Relaxed structures: Ni(001) on LiNbO3(11−20) (lithium niobate structure)

The metal film is strained to fit the substrate, and the learned potential PET-MAD placed it. DFT then relaxed the substrate's upper half and the film's two nearest planes, with the rest of the film rigid.

The substrate's slab alone (8 Li, 8 Nb and 24 O atoms), relaxed in r2SCAN+rVV10:
40
Lattice="0.5151 5.4546 0 -7.495 0 0 0 0 27.2882" pbc="T T F"
O -4.633 1.416 5.5
O -1.121 5.095 5.59
O -6.816 3.083 5.725
Li -3.502 0.106 6.216
Li -7.357 0.466 6.167
Nb -5.017 2.871 6.416
O -3.074 3.46 6.51
Nb -1.088 3.549 6.498
O -5.31 4.953 7.259
O -0.881 1.581 7.388
O -5.418 2.232 8.112
O -0.587 4.25 8.132
O -3.365 0.577 8.302
Nb -5.379 0.254 8.887
Nb -1.577 0.672 8.903
Li -7.146 2.773 9.07
Li -3.597 2.664 9.195
O -7.087 0.601 9.646
O -1.732 2.273 9.889
O -4.318 4.294 9.973
O -4.598 1.545 10.585
O -1.51 5.003 10.612
O -6.802 3.347 10.935
Li -3.337 5.393 11.343
Li -7.362 0.066 11.473
Nb -1.306 3.415 11.616
Nb -5.091 2.979 11.67
O -3.092 3.301 12.233
O -0.836 1.54 12.395
O -5.129 4.968 12.445
O -0.631 4.346 13.125
O -5.551 2.235 13.3
Nb -1.326 0.851 14.037
Nb -5.255 0.156 14.141
O -3.314 0.745 14.076
Li -3.226 2.847 14.363
Li -7.078 3.261 14.367
O -7.07 0.351 14.813
O -1.35 2.401 14.934
O -4.37 4.154 15.06

The substrate's slab alone (8 Li, 8 Nb and 24 O atoms), relaxed in r2SCAN+rVV10:
40
Lattice="0.5151 5.4546 0 -7.495 0 0 0 0 27.2882" pbc="T T F"
O -4.633 1.416 5.5
O -1.121 5.095 5.59
O -6.816 3.083 5.725
Li -3.502 0.106 6.216
Li -7.357 0.466 6.167
Nb -5.017 2.871 6.416
O -3.074 3.46 6.51
Nb -1.088 3.549 6.498
O -5.31 4.953 7.259
O -0.881 1.581 7.388
O -5.418 2.232 8.112
O -0.587 4.25 8.132
O -3.365 0.577 8.302
Nb -5.379 0.254 8.887
Nb -1.577 0.672 8.903
Li -7.146 2.773 9.07
Li -3.597 2.664 9.195
O -7.087 0.601 9.646
O -1.732 2.273 9.889
O -4.318 4.294 9.973
O -4.599 1.546 10.588
O -1.512 5.003 10.607
O -6.803 3.346 10.934
Li -3.351 5.379 11.333
Li -7.367 0.057 11.469
Nb -1.31 3.413 11.612
Nb -5.095 2.976 11.676
O -3.099 3.301 12.232
O -0.84 1.534 12.389
O -5.131 4.967 12.44
O -0.641 4.336 13.12
O -5.564 2.238 13.311
O -3.313 0.769 14.044
Nb -1.334 0.846 14.03
Nb -5.262 0.163 14.135
Li -3.206 2.86 14.345
Li -7.094 3.284 14.378
O -7.083 0.298 14.804
O -1.324 2.392 14.941
O -4.327 4.176 15.057

The strained film alone (28 Ni atoms), relaxed in r2SCAN+rVV10:
28
Lattice="0.5151 5.4546 0 -7.495 0 0 0 0 27.2882" pbc="T T F"
Ni -0.773 0.084 17.269
Ni -6.053 0.864 17.269
Ni -3.838 1.643 17.269
Ni -1.623 2.422 17.269
Ni -6.903 3.201 17.269
Ni -4.688 3.981 17.269
Ni -2.473 4.76 17.269
Ni -4.52 0.084 18.972
Ni -2.305 0.864 18.972
Ni -0.09 1.643 18.972
Ni -5.37 2.422 18.972
Ni -3.155 3.201 18.972
Ni -0.94 3.981 18.972
Ni -6.22 4.76 18.972
Ni -0.773 0.084 20.761
Ni -6.053 0.863 20.761
Ni -3.838 1.642 20.761
Ni -1.623 2.421 20.761
Ni -6.903 3.201 20.761
Ni -4.688 3.98 20.761
Ni -2.473 4.759 20.761
Ni -4.521 0.084 22.494
Ni -2.306 0.863 22.494
Ni -0.091 1.642 22.494
Ni -5.371 2.422 22.494
Ni -3.156 3.201 22.494
Ni -0.941 3.98 22.494
Ni -6.221 4.759 22.494
